Relaxed crystal structures

SnP (Fm-3m), relaxed in PBEsol:
{"group": "Fm-3m", "cell": {"a": 5.514}, "sites": [["Sn", "4a", 0, 0, 0], ["P", "4b", 0.5, 0.5, 0.5]]}

SnP (I4mm), relaxed in r2SCAN:
{"group": "I4mm", "cell": {"a": 3.835, "c": 6.093}, "sites": [["Sn", "2a", 0, 0, 0], ["P", "2a", 0, 0, 0.4282]]}

SnP (R-3m), relaxed in r2SCAN:
{"group": "R-3m", "cell": {"a": 3.988, "c": 40.478}, "sites": [["Sn", "6c", 0, 0, 0.2748], ["Sn", "6c", 0, 0, 0.1381], ["P", "6c", 0, 0, 0.0265], ["P", "6c", 0, 0, 0.4376]]}

SnP (Cmcm), relaxed in r2SCAN:
{"group": "Cmcm", "cell": {"a": 3.86, "b": 12.285, "c": 3.893}, "sites": [["Sn", "4c", 0, 0.3499, 0.25], ["P", "4c", 0, 0.1334, 0.25]]}
